Relaxed surfaces of AuNpN (P4/nmm)

Miller indices refer to the conventional cell with roughly a = 3.8 Å, c = 7.2 Å. A slab's termination, or an adsorbate's site, needn't be the most stable one. Unless it was free, the lattice is the bulk crystal's, which may come from another functional.

A (001) slab (4 Au, 4 N and 4 Np atoms, net moment 12 μB), relaxed in r2SCAN:
12
Lattice="3.9028 0 0 0 3.9028 0 0 0 28.411" pbc="T T F"
Au 0.976 0.976 7.818
Np 2.927 2.927 9.513
N 2.927 0.976 10.637
N 0.976 2.927 10.637
Np 0.976 0.976 11.734
Au 2.927 2.927 13.604
Au 0.976 0.976 14.807
Np 2.927 2.927 16.677
N 2.927 0.976 17.774
N 0.976 2.927 17.774
Np 0.976 0.976 18.898
Au 2.927 2.927 20.593

A (102) slab (8 Au, 8 N and 8 Np atoms, net moment 24 μB), relaxed in r2SCAN:
24
Lattice="3.9028 0 0 0 10.5861 0 0 0 24.5274" pbc="T T F"
N 0.976 8.435 7.65
Au 2.927 3.295 8.214
Np 0.976 6.201 8.169
Np 2.927 9.095 8.381
Au 0.976 1.158 8.661
N 2.927 6.966 8.882
N 0.976 5.579 10.276
Au 2.927 0.564 10.754
Np 0.976 3.381 10.789
Np 2.927 6.329 11.122
Au 0.976 8.964 11.098
N 2.927 4.124 11.609
N 0.976 2.66 12.919
Np 0.976 0.455 13.406
Au 2.927 8.406 13.43
Np 2.927 3.403 13.739
Au 0.976 6.22 13.773
N 2.927 1.205 14.251
N 0.976 10.403 15.645
Au 2.927 5.625 15.866
Np 0.976 8.274 16.146
Au 0.976 3.489 16.313
Np 2.927 0.583 16.358
N 2.927 8.935 16.877

A (103) slab (12 Au, 12 N and 12 Np atoms, net moment 36 μB), relaxed in r2SCAN:
36
Lattice="3.9028 0 0 0 13.7195 0 0 0 27.5063" pbc="T T F"
Au 2.927 13.533 7.686
N 0.976 4.548 8.186
Np 0.976 2.293 8.281
Np 2.927 5.095 9.035
N 2.927 2.921 9.153
Au 0.976 7.556 9.831
Au 2.927 9.719 9.784
N 0.976 1.222 10.192
Np 0.976 12.661 10.234
Np 2.927 1.791 11.17
N 2.927 13.229 11.171
Au 0.976 4.397 11.686
Au 2.927 6.591 11.781
N 0.976 11.618 12.215
Np 0.976 9.372 12.301
N 2.927 9.957 13.245
Np 2.927 12.19 13.154
Au 0.976 1.098 13.74
Au 2.927 3.423 13.766
N 0.976 8.283 14.261
Np 0.976 6.05 14.352
Np 2.927 8.869 15.205
N 2.927 6.622 15.292
Au 0.976 11.649 15.725
Au 2.927 0.124 15.82
Np 0.976 2.73 16.337
N 0.976 5.011 16.336
N 2.927 3.298 17.314
Np 2.927 5.58 17.272
Au 0.976 8.522 17.722
Au 2.927 10.684 17.675
N 0.976 1.6 18.354
Np 0.976 13.146 18.471
Np 2.927 2.228 19.226
N 2.927 13.692 19.32
Au 0.976 4.707 19.82
